Relaxed surfaces of P2CrSiON5 (Cm)

Miller indices refer to the conventional cell with roughly a = 12.0 Å, b = 2.8 Å, c = 5.4 Å, beta = 101.8°. A slab's termination, or an adsorbate's site, needn't be the most stable one. Unless it was free, the lattice is the bulk crystal's, which may come from another functional.

A (100) slab (4 Cr, 20 N, 4 O, 8 P and 4 Si atoms), relaxed in r2SCAN with the first 20 atoms held:
40
Lattice="5.546 0 0 2.7734 5.4106 0 0 0 25.7681" pbc="T T F"
N 2.773 2.564 10.761
N 5.546 2.564 10.761
Cr 4.16 3.97 10.985
Cr 6.933 3.97 10.985
O 2.773 5.4 11.011
O 5.546 5.4 11.011
P 2.773 1.324 11.821
P 5.546 1.324 11.821
N 1.386 1.339 12.725
N 4.159 1.339 12.725
N 4.16 3.976 13.043
N 6.933 3.976 13.043
P 2.773 4.033 13.935
P 5.546 4.033 13.935
N 2.773 0.067 14.68
N 5.546 0.067 14.68
Si 1.387 1.24 14.744
Si 4.16 1.24 14.744
N 2.773 2.595 14.841
N 5.546 2.595 14.841
N 2.773 5.08 7.082
N 5.546 5.08 7.082
P 4.16 5.233 7.856
P 6.933 5.233 7.856
N 1.387 1.377 8.562
N 4.16 1.377 8.562
Si 2.773 2.476 8.92
Si 5.546 2.476 8.92
N 4.16 3.811 8.944
N 6.933 3.811 8.944
N 1.387 1.387 16.61
N 4.16 1.387 16.61
Cr 2.773 2.778 16.823
Cr 5.546 2.779 16.823
O 4.16 4.161 17.226
O 6.933 4.161 17.226
P 1.386 0.236 17.834
P 4.159 0.236 17.834
N 2.773 0.432 18.63
N 5.546 0.432 18.63

A (010) slab (16 Cr, 80 N, 16 O, 32 P and 16 Si atoms), relaxed in r2SCAN:
160
Lattice="10.8211 0 0 3.0027 11.8067 0 0 0 23.9858" pbc="T T F"
O 5.495 1.811 6.925
O 10.906 1.811 6.925
N 2.91 2.379 7.024
N 8.321 2.379 7.024
N 2.946 9.954 6.967
N 8.357 9.954 6.967
P 4.083 1.234 7.074
P 9.494 1.234 7.074
N 5.703 9.701 7.116
N 11.114 9.701 7.116
N 2.841 5.785 7.174
N 5.657 5.766 7.241
N 8.252 5.785 7.174
N 11.068 5.766 7.241
Cr 5.623 7.592 7.159
Cr 11.033 7.592 7.159
P 4.345 10.457 7.347
P 9.755 10.457 7.347
Si 2.945 4.085 7.513
Si 8.355 4.085 7.513
Si 7.149 10.001 8.3
Si 12.559 10.001 8.3
Cr 1.436 1.879 8.367
Cr 6.847 1.879 8.367
P 2.865 6.777 8.426
P 8.275 6.777 8.426
O 4.195 7.669 8.426
O 9.606 7.669 8.426
N 7.056 7.924 8.399
N 12.467 7.924 8.399
N 4.031 0.213 8.458
N 9.442 0.213 8.458
N 4.433 11.613 8.499
N 9.843 11.613 8.499
N 1.563 3.89 8.591
N 6.974 3.89 8.591
P 5.61 4.859 8.606
P 11.02 4.859 8.606
N 4.222 4.037 8.661
N 9.633 4.037 8.661
N 2.904 9.996 9.801
N 8.315 9.996 9.801
P 4.092 1.057 9.878
P 9.503 1.057 9.878
O 5.46 1.828 9.857
O 10.87 1.828 9.857
N 2.837 2.116 9.894
N 8.247 2.116 9.894
N 2.884 6.005 9.936
N 8.294 6.005 9.936
Cr 5.649 7.767 9.864
Cr 11.06 7.767 9.864
N 5.807 9.811 9.851
N 11.217 9.811 9.851
P 4.369 10.727 9.882
P 9.78 10.727 9.882
N 5.659 5.718 10.008
N 11.07 5.718 10.008
Si 2.992 4 10.067
Si 8.403 4 10.067
Si 7.165 9.905 11.186
Si 12.576 9.905 11.186
N 4.438 11.619 11.249
N 9.849 11.619 11.249
N 4.077 0.159 11.277
N 9.488 0.159 11.277
Cr 1.442 1.868 11.297
Cr 6.853 1.868 11.297
P 2.89 6.936 11.296
P 8.301 6.936 11.296
O 4.229 7.753 11.277
O 9.64 7.753 11.277
N 7.047 7.991 11.256
N 12.458 7.991 11.256
N 1.621 3.911 11.365
N 7.031 3.911 11.365
N 4.161 4.054 11.405
N 9.572 4.054 11.405
P 5.597 4.819 11.371
P 11.008 4.819 11.371
N 5.827 9.814 12.619
N 11.238 9.814 12.619
N 2.956 9.958 12.58
N 8.367 9.958 12.58
P 4.393 10.722 12.614
P 9.804 10.722 12.614
P 4.094 1.032 12.689
P 9.505 1.032 12.689
O 5.433 1.849 12.708
O 10.844 1.849 12.708
N 2.841 2.088 12.729
N 8.251 2.088 12.729
N 5.642 5.716 12.736
N 11.053 5.716 12.736
N 2.873 6.062 12.708
N 8.284 6.062 12.708
Cr 5.648 7.771 12.688
Cr 11.059 7.771 12.688
Si 2.959 4.002 12.799
Si 8.37 4.002 12.799
Si 7.198 9.904 13.918
Si 12.608 9.904 13.918
N 4.087 0.102 14.049
N 9.498 0.101 14.049
N 4.455 11.622 13.977
N 9.865 11.622 13.977
Cr 1.443 1.864 14.121
Cr 6.853 1.864 14.121
N 1.6 3.908 14.133
N 7.01 3.908 14.133
P 5.573 4.823 14.103
P 10.984 4.823 14.103
P 2.888 6.96 14.106
P 8.299 6.96 14.106
O 4.256 7.731 14.128
O 9.666 7.731 14.128
N 7.043 8.02 14.091
N 12.454 8.02 14.091
N 4.108 4.092 14.184
N 9.519 4.092 14.184
N 3.019 9.941 15.324
N 8.43 9.941 15.324
N 5.771 9.794 15.391
N 11.182 9.794 15.391
P 4.407 10.762 15.379
P 9.818 10.762 15.379
N 5.636 5.709 15.487
N 11.047 5.709 15.487
N 2.827 6.116 15.526
N 8.237 6.116 15.526
P 4.068 0.873 15.559
P 9.478 0.873 15.559
O 5.399 1.765 15.559
O 10.809 1.765 15.559
N 2.849 2.021 15.586
N 8.26 2.021 15.586
Cr 5.644 7.781 15.616
Cr 11.055 7.781 15.616
Si 2.942 4.097 15.684
Si 8.353 4.097 15.684
Si 7.151 9.987 16.472
Si 12.562 9.987 16.472
P 5.548 4.553 16.639
P 10.959 4.553 16.639
N 4.455 11.67 16.743
N 9.866 11.67 16.743
Cr 1.415 1.689 16.827
Cr 6.826 1.689 16.827
N 7.046 11.688 16.811
N 12.457 11.688 16.811
N 1.496 3.796 16.868
N 6.906 3.796 16.868
P 2.879 7.137 16.91
P 8.29 7.137 16.91
N 4.15 4.05 17.018
N 9.561 4.05 17.018
N 7.116 8.282 16.96
N 12.527 8.282 16.96
O 4.291 7.715 17.059
O 9.702 7.715 17.059

A (001) slab (8 Cr, 40 N, 8 O, 16 P and 8 Si atoms), relaxed in r2SCAN with the first 24 atoms held:
80
Lattice="7.3212 0 0 1.0195 9.128 0 0 0 24.8829" pbc="T T F"
N 4.561 1.464 11.214
N 2.986 3.746 11.214
N 1.41 6.028 11.214
N 7.156 8.31 11.214
Cr 2.938 0.343 11.791
Cr 1.363 2.625 11.791
Cr 7.109 4.907 11.791
Cr 5.533 7.189 11.791
N 7.025 1.48 12.208
N 5.45 3.762 12.208
N 3.875 6.044 12.208
N 2.299 8.326 12.208
P 5.528 2.131 12.441
P 3.953 4.413 12.441
P 2.377 6.695 12.441
P 8.123 8.977 12.441
O 2.365 1.632 13.197
O 0.789 3.914 13.197
O 6.535 6.196 13.197
O 4.959 8.478 13.197
N 5.165 1.881 14.006
N 3.59 4.163 14.006
N 2.014 6.445 14.006
N 7.76 8.727 14.006
P 1.729 2.872 7.458
O 4.164 7.923 7.794
O 1.555 1.216 7.88
O 7.409 3.295 7.878
O 5.802 5.656 7.93
P 7.123 6.609 7.904
N 2.563 3.48 8.742
N 4.27 1.247 8.753
N 0.98 5.922 8.793
N 6.914 7.939 8.798
P 3.7 7.584 9.139
P 1.05 0.75 9.289
P 6.775 2.975 9.284
P 5.144 5.246 9.349
N 6.815 1.316 9.445
N 5.233 3.58 9.359
N 3.619 5.882 9.394
N 2.153 8.247 9.449
Si 5.168 0.14 9.799
Si 2.014 4.798 9.796
Si 3.604 2.494 9.859
Si 8.054 7.242 10
N 2.075 1.423 10.39
N 0.455 3.706 10.383
N 4.672 8.266 10.354
N 6.077 5.882 10.489
P 1.949 1.326 14.69
P 7.701 3.616 14.665
P 6.139 5.927 14.683
P 4.529 8.205 14.676
N 0.447 1.995 14.933
N 6.203 4.277 14.943
N 3.027 8.819 14.948
N 4.621 6.563 14.981
Si 4.607 3.139 15.133
Si 2.947 5.434 15.11
Si 6.185 0.883 15.153
Si 1.335 7.692 15.166
N 2.944 2.023 15.749
N 1.458 4.366 15.651
N 7.179 6.636 15.698
N 5.592 8.957 15.652
N 5.498 2.119 16.4
N 2.296 6.634 16.414
N 8.023 8.933 16.393
N 3.945 4.431 16.49
Cr 4.2 1.173 17.012
Cr 6.599 8.08 17.03
Cr 2.372 3.383 17.073
Cr 0.612 5.415 17.099
P 4.738 5.268 17.648
N 6.246 5.283 17.868
P 2.557 7.028 17.981
N 4.561 0.062 18.174
N 1.548 3.952 18.31
N 3.83 6.22 18.529

A (20-1) slab (6 Cr, 30 N, 6 O, 12 P and 6 Si atoms, net moment 0.1 μB), relaxed in r2SCAN with the first 26 atoms held:
60
Lattice="5.546 0 0 1.3861 7.2488 0 0 0 27.399" pbc="T T F"
N 1.387 0.975 11.446
N 4.159 0.975 11.446
O 1.386 5.606 11.546
O 4.159 5.606 11.546
N 2.773 3.428 11.651
N 5.546 3.428 11.651
P 1.386 4.172 12.164
P 4.159 4.172 12.164
P 1.387 0.879 13.143
P 4.16 0.879 13.143
N 2.773 1.638 13.614
N 5.546 1.638 13.614
N 1.387 4.316 13.789
N 4.16 4.316 13.789
N 2.773 6.683 13.887
N 5.546 6.683 13.887
Cr 2.773 3.317 14.804
Cr 5.546 3.317 14.804
Si 1.386 5.949 14.805
Si 4.159 5.949 14.805
N 2.773 5.084 15.853
N 5.546 5.084 15.853
O 1.387 2.467 15.953
O 4.16 2.467 15.953
N 2.773 0.288 16.057
N 5.546 0.288 16.057
N 1.091 0.433 6.984
N 3.864 0.433 6.984
O 2.362 2.566 7.464
O 5.135 2.565 7.464
P 2.48 0.873 7.632
P 5.253 0.872 7.632
P 1.741 3.671 8.542
P 4.514 3.671 8.542
N 3.094 4.627 8.586
N 5.867 4.627 8.586
N 2.696 0.383 9.293
N 5.469 0.382 9.293
N 1.442 2.63 9.709
N 4.215 2.63 9.709
Cr 2.762 6.514 10.207
Cr 5.535 6.514 10.207
Si 2.805 1.854 10.501
Si 5.578 1.854 10.501
P 1.391 1.019 16.506
P 4.153 1.021 16.524
P 2.785 5.05 17.581
P 5.54 5.046 17.595
N 4.124 1.138 18.13
N 1.424 1.157 18.119
N 1.39 5.798 18.126
N 4.164 5.793 18.115
N 2.782 3.614 18.319
N 5.558 3.613 18.391
Si 1.432 2.686 19.106
Si 4.149 2.666 19.098
Cr 0.074 0.312 19.233
Cr 2.753 0.367 19.275
N 5.59 1.933 20.045
N 2.802 2.03 20.123
